Relaxed crystal structures

RbMn2Se4 (P2/m), relaxed in r2SCAN:
{"group": "P2/m", "cell": {"a": 6.285, "b": 3.729, "c": 8.553, "beta": 104.7}, "sites": [["Rb", "1a", 0, 0, 0], ["Mn", "1f", 0, 0.5, 0.5], ["Mn", "1g", 0.5, 0, 0.5], ["Se", "2m", 0.2241, 0, 0.6671], ["Se", "2n", 0.2712, 0.5, 0.3291]]}

CsCr2Se4 (P2/m), relaxed in r2SCAN:
{"group": "P2/m", "cell": {"a": 6.146, "b": 3.684, "c": 8.724, "beta": 91.34}, "sites": [["Cs", "1a", 0, 0, 0], ["Cr", "1c", 0, 0, 0.5], ["Cr", "1h", 0.5, 0.5, 0.5], ["Se", "2m", 0.3438, 0, 0.6653], ["Se", "2n", 0.1583, 0.5, 0.3373]]}

RbMn2Te4 (P2/m), relaxed in r2SCAN:
{"group": "P2/m", "cell": {"a": 6.769, "b": 4.023, "c": 9.294, "beta": 105.2}, "sites": [["Rb", "1a", 0, 0, 0], ["Mn", "1f", 0, 0.5, 0.5], ["Mn", "1g", 0.5, 0, 0.5], ["Te", "2m", 0.2247, 0, 0.6707], ["Te", "2n", 0.2709, 0.5, 0.3248]]}

RbMn2S4 (P2/m), relaxed in r2SCAN:
{"group": "P2/m", "cell": {"a": 5.896, "b": 3.553, "c": 8.146, "beta": 104.6}, "sites": [["Rb", "1a", 0, 0, 0], ["Mn", "1f", 0, 0.5, 0.5], ["Mn", "1g", 0.5, 0, 0.5], ["S", "2m", 0.2285, 0, 0.6648], ["S", "2n", 0.2708, 0.5, 0.334]]}

CsCr2Te4 (P2/m), relaxed in r2SCAN:
{"group": "P2/m", "cell": {"a": 6.655, "b": 3.959, "c": 9.353, "beta": 91}, "sites": [["Cs", "1a", 0, 0, 0], ["Cr", "1c", 0, 0, 0.5], ["Cr", "1h", 0.5, 0.5, 0.5], ["Te", "2m", 0.342, 0, 0.6684], ["Te", "2n", 0.1608, 0.5, 0.3342]]}
